Relaxed surfaces of MnPt2Ba2 (P-3m1)

Miller indices refer to the conventional cell with roughly a = 4.5 Å, c = 9.3 Å. A slab's termination, or an adsorbate's site, needn't be the most stable one. Unless it was free, the lattice is the bulk crystal's, which may come from another functional.

A (0001) slab (8 Ba, 4 Mn and 8 Pt atoms), relaxed in r2SCAN+rVV10:
20
Lattice="4.4208 0 0 0 7.7123 0 0 0 30.5098" pbc="T T F"
Ba 2.21 1.334 7.933
Ba 0 5.19 7.933
Pt 0 2.609 9.82
Pt 2.21 6.465 9.82
Mn 0 0.053 10.503
Mn 2.21 3.909 10.503
Pt 2.21 1.353 11.15
Pt 0 5.21 11.15
Ba 0 2.626 13.098
Ba 2.21 6.482 13.098
Ba 2.21 1.35 17.412
Ba 0 5.206 17.412
Pt 0 2.622 19.359
Pt 2.21 6.478 19.359
Mn 0 0.066 20.006
Mn 2.21 3.922 20.006
Pt 2.21 1.367 20.69
Pt 0 5.223 20.69
Ba 0 2.642 22.577
Ba 2.21 6.498 22.577
